Relaxed structures: Ag(001) on TaN(10−11) (ε-TaN structure)

The metal film is strained to fit the substrate, and the learned potential PET-MAD placed it. DFT then relaxed the substrate's upper half and the film's two nearest planes, with the rest of the film rigid.

The substrate's slab alone (36 N and 36 Ta atoms), relaxed in r2SCAN+rVV10:
72
Lattice="-3.6825 -4.6691 0 10.4745 -9.3381 0 0 0 28.178" pbc="T T F"
N 6.647 -12.288 5.5
N 4.383 -7.619 5.5
N 2.119 -2.95 5.5
Ta 4.762 -12.15 6.058
Ta 2.498 -7.481 6.058
Ta 0.234 -2.812 6.058
N 6.807 -8.893 6.328
N -1.403 -4.224 6.328
N 4.543 -4.224 6.328
Ta 7.552 -10.759 6.385
Ta -0.659 -6.09 6.385
Ta 5.288 -6.09 6.385
Ta 4.743 -9.269 6.712
Ta -3.467 -4.6 6.712
Ta 2.479 -4.6 6.712
N 3.429 -10.986 7.314
N 1.165 -6.317 7.314
N -1.099 -1.648 7.314
N 3.079 -8.29 7.854
N 9.025 -8.29 7.854
N 0.815 -3.621 7.854
Ta 0.981 -8.174 8.383
Ta 6.928 -8.174 8.383
Ta -1.283 -3.505 8.383
Ta 6.222 -11.386 8.793
N 5.325 -9.565 8.791
Ta 3.958 -6.717 8.793
N -2.885 -4.896 8.791
N 3.061 -4.896 8.791
Ta 1.694 -2.048 8.793
Ta 3.25 -9.962 9.193
Ta 9.197 -9.961 9.193
Ta 0.986 -5.292 9.193
N 7.997 -11.672 9.752
N -0.213 -7.003 9.752
N 5.734 -7.003 9.752
N 1.648 -8.984 10.275
N 7.594 -8.984 10.275
N -0.616 -4.315 10.275
Ta 5.509 -8.867 10.835
Ta -2.701 -4.198 10.835
Ta 3.245 -4.198 10.835
Ta 4.787 -12.083 11.234
N 3.912 -10.251 11.237
Ta 2.523 -7.414 11.234
N 1.648 -5.582 11.237
Ta 0.259 -2.745 11.234
N -0.616 -0.912 11.237
Ta 7.775 -10.647 11.644
Ta -0.436 -5.978 11.644
Ta 5.511 -5.978 11.644
N 6.568 -12.366 12.174
N 4.303 -7.697 12.174
N 2.039 -3.028 12.174
N 6.203 -9.643 12.714
N -2.007 -4.974 12.714
N 3.939 -4.974 12.714
Ta 4.042 -9.612 13.316
Ta 9.988 -9.612 13.316
Ta 1.778 -4.943 13.316
Ta 1.207 -8.07 13.642
Ta 7.154 -8.07 13.642
Ta -1.057 -3.401 13.642
N 8.414 -10.998 13.7
N 0.204 -6.329 13.7
N 6.15 -6.329 13.7
Ta 6.292 -11.41 13.97
Ta 4.028 -6.741 13.97
Ta 1.764 -2.072 13.97
N 2.969 -8.306 14.527
N 8.915 -8.306 14.527
N 0.705 -3.637 14.527

The strained film alone (40 Ag atoms), relaxed in r2SCAN+rVV10:
40
Lattice="-3.6825 -4.6691 0 10.4745 -9.3381 0 0 0 28.178" pbc="T T F"
Ag 6.685 -12.254 16.792
Ag 4.59 -10.386 16.792
Ag 8.526 -9.919 16.792
Ag 2.495 -8.519 16.792
Ag 6.431 -8.052 16.792
Ag 0.4 -6.651 16.792
Ag 4.337 -6.184 16.792
Ag -1.694 -4.783 16.792
Ag 2.242 -4.316 16.792
Ag 0.147 -2.449 16.792
Ag 6.559 -10.152 18.798
Ag 4.464 -8.285 18.798
Ag 8.4 -7.818 18.798
Ag 2.369 -6.417 18.798
Ag 6.305 -5.95 18.798
Ag 0.274 -4.549 18.798
Ag 4.21 -4.082 18.798
Ag -1.821 -2.682 18.798
Ag 2.115 -2.215 18.798
Ag 0.02 -0.347 18.798
Ag 6.687 -12.252 20.844
Ag 4.593 -10.384 20.844
Ag 8.529 -9.917 20.844
Ag 2.498 -8.516 20.844
Ag 6.434 -8.05 20.844
Ag 0.403 -6.649 20.844
Ag 4.339 -6.182 20.844
Ag -1.692 -4.781 20.844
Ag 2.244 -4.314 20.844
Ag 0.149 -2.447 20.844
Ag 6.561 -10.151 22.882
Ag 4.466 -8.283 22.882
Ag 8.402 -7.816 22.882
Ag 2.371 -6.415 22.882
Ag 6.307 -5.948 22.882
Ag 0.276 -4.548 22.882
Ag 4.212 -4.081 22.882
Ag -1.819 -2.68 22.882
Ag 2.117 -2.213 22.882
Ag 0.022 -0.346 22.882
